Relaxed crystal structures

Ba5In5O12 (P-1), relaxed in r2SCAN:
{"group": "P-1", "cell": {"a": 5.935, "b": 7.238, "c": 9.609, "alpha": 72, "beta": 72.67, "gamma": 88.44}, "sites": [["Ba", "1a", 0, 0, 0], ["Ba", "2i", 0.2008, 0.7876, 0.5995], ["Ba", "2i", 0.3901, 0.5988, 0.2009], ["In", "1c", 0, 0.5, 0], ["In", "2i", 0.1795, 0.2756, 0.6078], ["In", "2i", 0.4093, 0.0863, 0.2073], ["O", "1d", 0.5, 0, 0], ["O", "1g", 0, 0.5, 0.5], ["O", "2i", 0.0552, 0.9718, 0.2713], ["O", "2i", 0.1052, 0.4041, 0.7994], ["O", "2i", 0.3131, 0.2171, 0.3907], ["O", "2i", 0.3155, 0.6845, 0.9122], ["O", "2i", 0.4797, 0.1723, 0.6663]]}

Y4IrIn (F-43m), relaxed in PBEsol:
{"group": "F-43m", "cell": {"a": 13.512}, "sites": [["Y", "16e", 0.0993, 0.0993, 0.0993], ["Y", "24f", 0.3095, 0, 0], ["Y", "24g", 0.5585, 0.25, 0.25], ["Ir", "16e", 0.8912, 0.8912, 0.8912], ["In", "16e", 0.3328, 0.3328, 0.3328]]}

La2Zn5In (Cmcm), relaxed in r2SCAN:
{"group": "Cmcm", "cell": {"a": 4.546, "b": 16.746, "c": 9.125}, "sites": [["La", "4a", 0, 0, 0], ["La", "4c", 0, 0.2097, 0.25], ["Zn", "4c", 0, 0.399, 0.25], ["Zn", "8f", 0, 0.1836, 0.6093], ["Zn", "8f", 0, 0.3449, 0.5128], ["In", "4c", 0, 0.559, 0.25]]}

La2Zn5In (Amm2), relaxed in r2SCAN:
{"group": "Amm2", "cell": {"a": 6.697, "b": 4.716, "c": 10.773}, "sites": [["La", "2a", 0, 0, 0.093], ["La", "2b", 0.5, 0, 0.8873], ["In", "2a", 0, 0, 0.7915], ["Zn", "2b", 0.5, 0, 0.1921], ["Zn", "4c", 0.3166, 0, 0.6044], ["Zn", "4c", 0.1949, 0, 0.3781]]}

La2Zn5In (Amm2), relaxed in PBEsol:
{"group": "Amm2", "cell": {"a": 6.591, "b": 4.68, "c": 10.632}, "sites": [["La", "2a", 0, 0, 0.093], ["La", "2b", 0.5, 0, 0.89], ["In", "2a", 0, 0, 0.7917], ["Zn", "2b", 0.5, 0, 0.194], ["Zn", "4c", 0.3147, 0, 0.6062], ["Zn", "4c", 0.1965, 0, 0.3779]]}

La (P63/mmc), no spin, relaxed in r2SCAN:
{"group": "P6_3/mmc", "cell": {"a": 3.782, "c": 12.036}, "sites": [["La", "2a", 0, 0, 0], ["La", "2c", "1/3", "2/3", 0.25]]}

ThRh2In2 (P4/nmm), relaxed in r2SCAN:
{"group": "P4/nmm", "origin": 2, "cell": {"a": 4.462, "c": 10.768}, "sites": [["Th", "2c", 0.25, 0.25, 0.2353], ["Rh", "2a", 0.75, 0.25, 0], ["Rh", "2c", 0.25, 0.25, 0.638], ["In", "2b", 0.75, 0.25, 0.5], ["In", "2c", 0.25, 0.25, 0.8744]]}
